Relaxed structures from a DFT study of the Sc vacancy on Al-terminated L12 Al3Sc(210)

They can include metastable forms and reference structures, such as a clean host or a free molecule. Learned potentials proposed many of the starting structures, and made any amorphous part.

A slab (Al68Sc19), relaxed in r2SCAN with the first 32 atoms held:
87
Lattice="8.1733 -9.138 0 8.1733 9.138 0 0 0 24" pbc="T T F"
Al 8.173 -6.397 6.5
Al 2.043 -1.828 6.5
Al 6.13 -1.828 6.5
Al 10.217 -1.828 6.5
Al 14.303 -1.828 6.5
Al 4.087 2.741 6.5
Al 8.173 2.741 6.5
Al 12.26 2.741 6.5
Sc 4.087 -3.655 7.414
Sc 8.173 -3.655 7.414
Sc 12.26 -3.655 7.414
Al 2.043 0.914 7.414
Al 6.13 0.914 7.414
Al 10.217 0.914 7.414
Al 14.303 0.914 7.414
Sc 8.173 5.483 7.414
Al 6.13 -5.483 8.328
Al 10.217 -5.483 8.328
Al 4.087 -0.914 8.328
Al 8.173 -0.914 8.328
Al 12.26 -0.914 8.328
Al 6.13 3.655 8.328
Al 10.217 3.655 8.328
Al 8.173 8.224 8.328
Sc 8.173 -7.31 9.241
Al 6.13 -2.741 9.241
Al 10.217 -2.741 9.241
Sc 4.087 1.828 9.241
Sc 8.173 1.828 9.241
Sc 12.26 1.828 9.241
Al 6.13 6.397 9.241
Al 10.217 6.397 9.241
Al 8.169 -4.565 10.146
Al 12.26 -4.557 10.149
Al 8.174 4.574 10.146
Al 4.088 -4.563 10.16
Al 2.043 -0.012 10.175
Al 6.136 -0.015 10.158
Al 10.212 -0.011 10.168
Al 14.303 -0.007 10.161
Al 6.12 -6.406 11.089
Al 10.213 -6.414 11.071
Sc 4.089 -1.828 11.12
Sc 8.179 -1.847 11.136
Sc 12.262 -1.819 11.143
Al 6.127 2.73 11.059
Al 10.217 2.732 11.082
Sc 8.177 7.312 11.098
Al 10.222 -3.643 12.039
Al 4.096 0.91 12.03
Al 6.129 5.509 12.004
Al 10.205 5.52 12.018
Al 8.171 -8.243 12.065
Al 6.114 -3.635 12.064
Al 8.183 0.902 12.052
Al 12.245 0.926 12.077
Sc 8.176 -5.475 12.816
Sc 4.083 3.668 12.831
Sc 8.164 3.668 12.826
Sc 12.219 3.709 12.883
Al 6.144 -0.922 12.979
Al 10.21 -0.911 13.015
Al 2.012 -0.895 13.058
Al 14.366 -0.895 13.056
Al 8.151 6.425 13.8
Al 1.97 1.761 13.908
Al 14.375 1.796 13.909
Al 6.129 1.861 13.905
Al 8.165 -2.825 13.998
Al 12.269 -2.782 13.965
Al 4.038 -2.733 13.967
Al 10.207 1.88 14.013
Al 6.071 4.541 14.669
Al 10.178 4.635 14.733
Al 6.091 -4.556 14.78
Al 10.239 -4.56 14.769
Sc 4.145 0.001 14.84
Sc 8.151 -0.013 14.888
Sc 12.259 -0.035 14.91
Al 3.919 2.741 15.537
Al 8.164 -6.127 15.567
Al 6.103 -1.951 15.594
Al 10.201 -1.96 15.627
Al 8.097 2.789 15.625
Al 12.44 2.752 15.564
Al 14.338 -1.949 15.665
Al 8.063 5.347 16.234

A slab (Al68Sc19), relaxed in r2SCAN with the first 32 atoms held:
87
Lattice="8.1733 -9.138 0 8.1733 9.138 0 0 0 24" pbc="T T F"
Al 8.173 -6.397 6.5
Al 2.043 -1.828 6.5
Al 6.13 -1.828 6.5
Al 10.217 -1.828 6.5
Al 14.303 -1.828 6.5
Al 4.087 2.741 6.5
Al 8.173 2.741 6.5
Al 12.26 2.741 6.5
Sc 4.087 -3.655 7.414
Sc 8.173 -3.655 7.414
Sc 12.26 -3.655 7.414
Al 2.043 0.914 7.414
Al 6.13 0.914 7.414
Al 10.217 0.914 7.414
Al 14.303 0.914 7.414
Sc 8.173 5.483 7.414
Al 6.13 -5.483 8.328
Al 10.217 -5.483 8.328
Al 4.087 -0.914 8.328
Al 8.173 -0.914 8.328
Al 12.26 -0.914 8.328
Al 6.13 3.655 8.328
Al 10.217 3.655 8.328
Al 8.173 8.224 8.328
Sc 8.173 -7.31 9.241
Al 6.13 -2.741 9.241
Al 10.217 -2.741 9.241
Sc 4.087 1.828 9.241
Sc 8.173 1.828 9.241
Sc 12.26 1.828 9.241
Al 6.13 6.397 9.241
Al 10.217 6.397 9.241
Al 4.083 -4.56 10.157
Al 8.173 -4.564 10.15
Al 12.264 -4.56 10.157
Al 2.05 -0.016 10.167
Al 6.138 -0.016 10.153
Al 10.209 -0.016 10.153
Al 14.297 -0.016 10.167
Al 8.173 4.583 10.157
Al 6.117 -6.406 11.075
Al 10.23 -6.406 11.075
Sc 4.096 -1.831 11.127
Sc 8.173 -1.849 11.124
Sc 12.25 -1.831 11.127
Al 6.136 2.738 11.071
Al 10.211 2.738 11.071
Sc 8.173 7.306 11.126
Al 8.173 -8.226 11.994
Al 4.115 0.919 12.034
Al 8.174 0.903 12.038
Al 12.231 0.919 12.034
Al 6.121 -3.64 12.07
Al 10.226 -3.641 12.07
Al 6.143 5.529 12.051
Al 10.203 5.529 12.05
Sc 8.173 -5.482 12.818
Sc 8.174 3.689 12.84
Sc 4.121 3.697 12.865
Sc 12.225 3.697 12.865
Al 2.057 -0.906 13.048
Al 6.152 -0.925 12.984
Al 10.194 -0.925 12.984
Al 14.289 -0.906 13.048
Al 14.286 1.823 13.849
Al 2.059 1.823 13.85
Al 6.152 1.859 13.92
Al 10.195 1.859 13.92
Al 4.067 -2.755 13.977
Al 8.173 -2.822 13.976
Al 12.279 -2.755 13.977
Al 8.173 6.472 13.951
Al 8.172 -9.025 14.666
Al 6.152 -4.61 14.823
Al 10.195 -4.61 14.823
Al 6.124 4.555 14.757
Al 10.222 4.555 14.758
Sc 4.165 -0.001 14.854
Sc 8.173 -0.029 14.871
Sc 12.182 -0.002 14.855
Al 8.172 -6.429 15.524
Al 6.12 -1.982 15.597
Al 10.226 -1.983 15.597
Al 8.174 2.732 15.611
Al 3.972 2.771 15.573
Al 12.375 2.771 15.573
Al 8.173 5.237 16.267

A slab (Al68Sc19), relaxed in r2SCAN with the first 32 atoms held:
87
Lattice="8.1733 -9.138 0 8.1733 9.138 0 0 0 24" pbc="T T F"
Al 8.173 -6.397 6.5
Al 2.043 -1.828 6.5
Al 6.13 -1.828 6.5
Al 10.217 -1.828 6.5
Al 14.303 -1.828 6.5
Al 4.087 2.741 6.5
Al 8.173 2.741 6.5
Al 12.26 2.741 6.5
Sc 4.087 -3.655 7.414
Sc 8.173 -3.655 7.414
Sc 12.26 -3.655 7.414
Al 2.043 0.914 7.414
Al 6.13 0.914 7.414
Al 10.217 0.914 7.414
Al 14.303 0.914 7.414
Sc 8.173 5.483 7.414
Al 6.13 -5.483 8.328
Al 10.217 -5.483 8.328
Al 4.087 -0.914 8.328
Al 8.173 -0.914 8.328
Al 12.26 -0.914 8.328
Al 6.13 3.655 8.328
Al 10.217 3.655 8.328
Al 8.173 8.224 8.328
Sc 8.173 -7.31 9.241
Al 6.13 -2.741 9.241
Al 10.217 -2.741 9.241
Sc 4.087 1.828 9.241
Sc 8.173 1.828 9.241
Sc 12.26 1.828 9.241
Al 6.13 6.397 9.241
Al 10.217 6.397 9.241
Al 4.089 -4.561 10.152
Al 8.171 -4.566 10.159
Al 12.26 -4.56 10.167
Al 2.045 -0.014 10.155
Al 6.14 -0.015 10.152
Al 10.213 -0.015 10.163
Al 14.296 -0.012 10.184
Al 8.169 4.585 10.159
Al 6.122 -6.416 11.078
Al 10.224 -6.394 11.055
Sc 4.108 -1.839 11.114
Sc 8.175 -1.842 11.113
Sc 12.258 -1.831 11.14
Al 6.136 2.736 11.074
Al 10.211 2.738 11.084
Sc 8.159 7.311 11.121
Al 6.136 -3.652 12.034
Al 4.126 0.905 12.007
Al 8.172 0.913 12.042
Al 12.241 0.916 12.041
Al 6.131 5.517 12.04
Al 8.154 -8.253 12.08
Al 10.229 -3.634 12.09
Al 10.198 5.537 12.086
Sc 8.152 -5.484 12.842
Sc 8.17 3.695 12.844
Sc 12.246 3.695 12.838
Sc 4.126 3.681 12.876
Al 2.023 -0.874 12.97
Al 6.17 -0.934 12.984
Al 10.194 -0.909 12.983
Al 14.331 -0.906 13.11
Al 2.059 1.809 13.692
Al 14.281 1.795 13.925
Al 10.189 1.899 13.921
Al 4.09 -2.775 13.977
Al 8.185 -2.802 13.965
Al 12.301 -2.761 14.005
Al 6.159 1.897 13.974
Al 8.174 6.424 13.971
Al 6.153 4.587 14.747
Al 6.133 -4.597 14.782
Al 10.194 -4.6 14.78
Sc 4.177 -0.01 14.8
Al 10.2 4.633 14.834
Sc 8.189 0.007 14.903
Sc 12.147 0.027 14.865
Al 8.272 -6.568 15.46
Al 2.022 -1.797 15.532
Al 6.166 -1.988 15.623
Al 10.22 -1.971 15.588
Al 3.892 2.729 15.584
Al 12.248 2.832 15.555
Al 8.2 2.892 15.61
Al 1.894 0.851 16.214

A slab (Al68Sc19), relaxed in r2SCAN with the first 32 atoms held:
87
Lattice="8.1733 -9.138 0 8.1733 9.138 0 0 0 24" pbc="T T F"
Al 8.173 -6.397 6.5
Al 2.043 -1.828 6.5
Al 6.13 -1.828 6.5
Al 10.217 -1.828 6.5
Al 14.303 -1.828 6.5
Al 4.087 2.741 6.5
Al 8.173 2.741 6.5
Al 12.26 2.741 6.5
Sc 4.087 -3.655 7.414
Sc 8.173 -3.655 7.414
Sc 12.26 -3.655 7.414
Al 2.043 0.914 7.414
Al 6.13 0.914 7.414
Al 10.217 0.914 7.414
Al 14.303 0.914 7.414
Sc 8.173 5.483 7.414
Al 6.13 -5.483 8.328
Al 10.217 -5.483 8.328
Al 4.087 -0.914 8.328
Al 8.173 -0.914 8.328
Al 12.26 -0.914 8.328
Al 6.13 3.655 8.328
Al 10.217 3.655 8.328
Al 8.173 8.224 8.328
Sc 8.173 -7.31 9.241
Al 6.13 -2.741 9.241
Al 10.217 -2.741 9.241
Sc 4.087 1.828 9.241
Sc 8.173 1.828 9.241
Sc 12.26 1.828 9.241
Al 6.13 6.397 9.241
Al 10.217 6.397 9.241
Al 4.089 -4.564 10.152
Al 8.173 -4.569 10.177
Al 12.257 -4.564 10.153
Al 2.043 -0.006 10.162
Al 6.138 -0.013 10.155
Al 10.209 -0.014 10.155
Al 14.304 -0.006 10.162
Al 8.173 4.582 10.15
Al 6.132 -6.401 11.091
Al 10.215 -6.402 11.092
Sc 4.09 -1.827 11.101
Sc 8.173 -1.837 11.131
Sc 12.257 -1.827 11.102
Al 6.134 2.727 11.072
Al 10.212 2.726 11.072
Sc 8.174 7.319 11.094
Al 6.126 -3.64 12.037
Al 10.22 -3.639 12.037
Al 8.173 0.899 12.044
Al 6.146 5.525 12.032
Al 10.201 5.525 12.031
Al 8.174 -8.22 12.079
Al 4.09 0.915 12.061
Al 12.255 0.915 12.061
Sc 4.13 3.706 12.844
Sc 8.173 3.676 12.819
Sc 12.216 3.705 12.843
Sc 8.173 -5.476 12.901
Al 2.058 -0.907 13.001
Al 6.133 -0.922 13.008
Al 10.213 -0.922 13.009
Al 14.292 -0.903 13.003
Al 4.078 -2.753 13.948
Al 2.035 1.832 13.934
Al 14.312 1.829 13.932
Al 6.148 1.857 13.915
Al 10.198 1.858 13.917
Al 8.174 6.376 13.943
Al 8.173 -2.826 14.039
Al 12.27 -2.752 13.95
Al 6.076 -4.527 14.715
Al 10.27 -4.526 14.715
Al 6.176 4.64 14.805
Al 10.173 4.638 14.804
Al 8.184 9.07 14.797
Sc 4.128 0.004 14.917
Sc 8.173 -0.006 14.896
Sc 12.217 0.004 14.917
Al 6.132 -1.958 15.64
Al 10.213 -1.957 15.64
Al 2.014 -1.874 15.63
Al 14.34 -1.865 15.628
Al 4.161 2.82 15.593
Al 12.193 2.817 15.592
Al 8.171 2.851 15.579

A slab (Al68Sc19), relaxed in r2SCAN with the first 32 atoms held:
87
Lattice="8.1733 -9.138 0 8.1733 9.138 0 0 0 24" pbc="T T F"
Al 8.173 -6.397 6.5
Al 2.043 -1.828 6.5
Al 6.13 -1.828 6.5
Al 10.217 -1.828 6.5
Al 14.303 -1.828 6.5
Al 4.087 2.741 6.5
Al 8.173 2.741 6.5
Al 12.26 2.741 6.5
Sc 4.087 -3.655 7.414
Sc 8.173 -3.655 7.414
Sc 12.26 -3.655 7.414
Al 2.043 0.914 7.414
Al 6.13 0.914 7.414
Al 10.217 0.914 7.414
Al 14.303 0.914 7.414
Sc 8.173 5.483 7.414
Al 6.13 -5.483 8.328
Al 10.217 -5.483 8.328
Al 4.087 -0.914 8.328
Al 8.173 -0.914 8.328
Al 12.26 -0.914 8.328
Al 6.13 3.655 8.328
Al 10.217 3.655 8.328
Al 8.173 8.224 8.328
Sc 8.173 -7.31 9.241
Al 6.13 -2.741 9.241
Al 10.217 -2.741 9.241
Sc 4.087 1.828 9.241
Sc 8.173 1.828 9.241
Sc 12.26 1.828 9.241
Al 6.13 6.397 9.241
Al 10.217 6.397 9.241
Al 4.087 -4.558 10.141
Al 8.179 -4.564 10.152
Al 2.05 0.002 10.16
Al 6.135 -0.008 10.157
Al 10.217 -0.022 10.156
Al 14.288 -0.011 10.159
Al 4.091 4.568 10.191
Al 8.168 4.582 10.151
Al 6.114 -6.408 11.063
Al 10.229 -6.396 11.089
Sc 4.092 -1.817 11.104
Sc 8.172 -1.841 11.121
Sc 12.254 -1.847 11.148
Al 6.13 2.738 11.087
Al 10.215 2.718 11.07
Sc 8.181 7.325 11.074
Al 6.119 -3.633 12.02
Al 12.237 0.897 12.044
Al 6.16 5.52 12.034
Al 10.213 5.527 12.027
Al 8.171 -8.237 12.099
Al 10.226 -3.657 12.06
Al 4.1 0.925 12.062
Al 8.17 0.9 12.051
Sc 8.128 -5.457 12.83
Sc 8.204 3.682 12.821
Sc 12.226 3.699 12.817
Al 2.02 -0.911 13.023
Al 6.133 -0.917 13
Al 10.207 -0.937 13.024
Al 14.336 -0.882 12.998
Sc 4.146 3.682 12.955
Al 14.257 1.815 13.825
Al 2.034 1.85 13.823
Al 4.114 -2.767 13.901
Al 6.176 1.849 13.905
Al 10.214 1.858 13.947
Al 8.252 6.479 13.917
Al 8.141 -2.792 13.979
Al 12.311 -2.811 14.131
Al 10.14 -4.552 14.708
Al 6.101 -4.574 14.781
Al 10.209 4.597 14.776
Al 6.315 4.763 14.754
Sc 4.09 0.013 14.873
Sc 8.175 -0.011 14.902
Sc 12.228 -0.005 14.909
Al 8.102 -6.605 15.453
Al 0.706 -0.038 15.5
Al 12.316 2.821 15.545
Al 10.196 -1.967 15.642
Al 6.09 -1.942 15.628
Al 14.562 -1.654 15.589
Al 8.177 2.808 15.592
Al 2.235 -2.085 15.704

A slab (Al68Sc19), relaxed in r2SCAN with the first 32 atoms held:
87
Lattice="8.1733 -9.138 0 8.1733 9.138 0 0 0 24" pbc="T T F"
Al 8.173 -6.397 6.5
Al 2.043 -1.828 6.5
Al 6.13 -1.828 6.5
Al 10.217 -1.828 6.5
Al 14.303 -1.828 6.5
Al 4.087 2.741 6.5
Al 8.173 2.741 6.5
Al 12.26 2.741 6.5
Sc 4.087 -3.655 7.414
Sc 8.173 -3.655 7.414
Sc 12.26 -3.655 7.414
Al 2.043 0.914 7.414
Al 6.13 0.914 7.414
Al 10.217 0.914 7.414
Al 14.303 0.914 7.414
Sc 8.173 5.483 7.414
Al 6.13 -5.483 8.328
Al 10.217 -5.483 8.328
Al 4.087 -0.914 8.328
Al 8.173 -0.914 8.328
Al 12.26 -0.914 8.328
Al 6.13 3.655 8.328
Al 10.217 3.655 8.328
Al 8.173 8.224 8.328
Sc 8.173 -7.31 9.241
Al 6.13 -2.741 9.241
Al 10.217 -2.741 9.241
Sc 4.087 1.828 9.241
Sc 8.173 1.828 9.241
Sc 12.26 1.828 9.241
Al 6.13 6.397 9.241
Al 10.217 6.397 9.241
Al 4.082 -4.561 10.148
Al 8.173 -4.566 10.145
Al 12.265 -4.56 10.148
Al 2.041 -0.009 10.168
Al 6.133 -0.013 10.163
Al 10.214 -0.013 10.163
Al 14.306 -0.009 10.168
Al 8.173 4.579 10.151
Al 6.125 -6.407 11.08
Al 10.222 -6.407 11.08
Sc 4.083 -1.826 11.12
Sc 8.173 -1.841 11.133
Sc 12.264 -1.826 11.12
Al 6.131 2.725 11.074
Al 10.216 2.725 11.074
Sc 8.173 7.312 11.111
Al 6.124 -3.638 12.037
Al 10.223 -3.638 12.037
Al 8.173 0.9 12.044
Al 8.174 -8.239 12.094
Al 4.095 0.916 12.056
Al 12.251 0.916 12.056
Al 6.145 5.526 12.058
Al 10.201 5.526 12.058
Sc 8.173 -5.472 12.822
Sc 4.108 3.697 12.839
Sc 8.173 3.667 12.829
Sc 12.239 3.697 12.839
Al 1.995 -0.869 13.047
Al 6.134 -0.92 12.997
Al 10.213 -0.92 12.997
Al 14.352 -0.869 13.047
Al 4.096 -2.76 13.944
Al 12.251 -2.76 13.944
Al 2.001 1.818 13.938
Al 14.346 1.818 13.937
Al 6.133 1.868 13.937
Al 10.214 1.868 13.938
Al 8.173 -2.825 13.983
Al 8.173 6.389 13.969
Al 6.086 -4.555 14.759
Al 10.26 -4.555 14.759
Al 6.157 4.61 14.786
Al 10.19 4.609 14.786
Sc 4.127 -0.01 14.898
Sc 8.173 -0.015 14.892
Sc 12.219 -0.01 14.898
Al 8.173 -6.095 15.582
Al 6.141 -1.959 15.626
Al 10.205 -1.958 15.626
Al 2.052 -1.904 15.586
Al 14.294 -1.903 15.586
Al 4.041 2.803 15.551
Al 8.173 2.84 15.571
Al 12.307 2.803 15.551

A slab (Al68Sc19), relaxed in r2SCAN with the first 32 atoms held:
87
Lattice="8.1733 -9.138 0 8.1733 9.138 0 0 0 24" pbc="T T F"
Al 8.173 -6.397 6.5
Al 2.043 -1.828 6.5
Al 6.13 -1.828 6.5
Al 10.217 -1.828 6.5
Al 14.303 -1.828 6.5
Al 4.087 2.741 6.5
Al 8.173 2.741 6.5
Al 12.26 2.741 6.5
Sc 4.087 -3.655 7.414
Sc 8.173 -3.655 7.414
Sc 12.26 -3.655 7.414
Al 2.043 0.914 7.414
Al 6.13 0.914 7.414
Al 10.217 0.914 7.414
Al 14.303 0.914 7.414
Sc 8.173 5.483 7.414
Al 6.13 -5.483 8.328
Al 10.217 -5.483 8.328
Al 4.087 -0.914 8.328
Al 8.173 -0.914 8.328
Al 12.26 -0.914 8.328
Al 6.13 3.655 8.328
Al 10.217 3.655 8.328
Al 8.173 8.224 8.328
Sc 8.173 -7.31 9.241
Al 6.13 -2.741 9.241
Al 10.217 -2.741 9.241
Sc 4.087 1.828 9.241
Sc 8.173 1.828 9.241
Sc 12.26 1.828 9.241
Al 6.13 6.397 9.241
Al 10.217 6.397 9.241
Al 4.083 -4.557 10.15
Al 8.166 -4.561 10.15
Al 4.094 4.577 10.149
Al 8.177 4.581 10.15
Al 2.043 0 10.182
Al 6.13 -0.013 10.167
Al 10.217 -0.017 10.161
Al 14.303 -0.013 10.167
Al 6.121 -6.413 11.074
Al 10.216 -6.391 11.068
Sc 4.081 -1.822 11.117
Sc 8.168 -1.836 11.128
Sc 12.265 -1.836 11.128
Al 6.139 2.725 11.074
Al 10.217 2.727 11.071
Sc 8.179 7.316 11.117
Al 8.179 0.901 12.049
Al 12.254 0.901 12.049
Al 8.165 -8.234 12.089
Al 6.102 -3.615 12.058
Al 10.217 -3.636 12.051
Al 4.094 0.904 12.089
Al 6.158 5.523 12.058
Al 10.216 5.535 12.071
Sc 8.124 -5.438 12.829
Sc 4.136 3.7 12.829
Sc 8.196 3.677 12.826
Sc 12.237 3.677 12.826
Al 6.075 -0.875 13.048
Al 10.217 -0.925 12.999
Al 14.358 -0.875 13.048
Al 2.043 -0.86 13.206
Al 2.043 1.861 13.744
Al 6.11 1.811 13.913
Al 14.324 1.811 13.913
Al 10.217 1.861 13.948
Al 8.175 -2.791 13.97
Al 12.259 -2.791 13.97
Al 4.061 -2.727 13.961
Al 8.198 6.41 13.96
Al 10.217 -4.603 14.728
Al 6.084 -4.56 14.777
Al 6.175 4.578 14.777
Al 10.216 4.606 14.78
Sc 8.209 -0.026 14.903
Sc 12.225 -0.026 14.903
Al 8.251 -6.472 15.504
Al 4.01 2.665 15.503
Al 8.129 2.801 15.548
Al 12.305 2.801 15.548
Al 10.217 -1.992 15.622
Al 6.103 -1.913 15.585
Al 14.331 -1.912 15.585
Al 2.042 -2.041 15.729
Sc 2.043 0.699 16.339
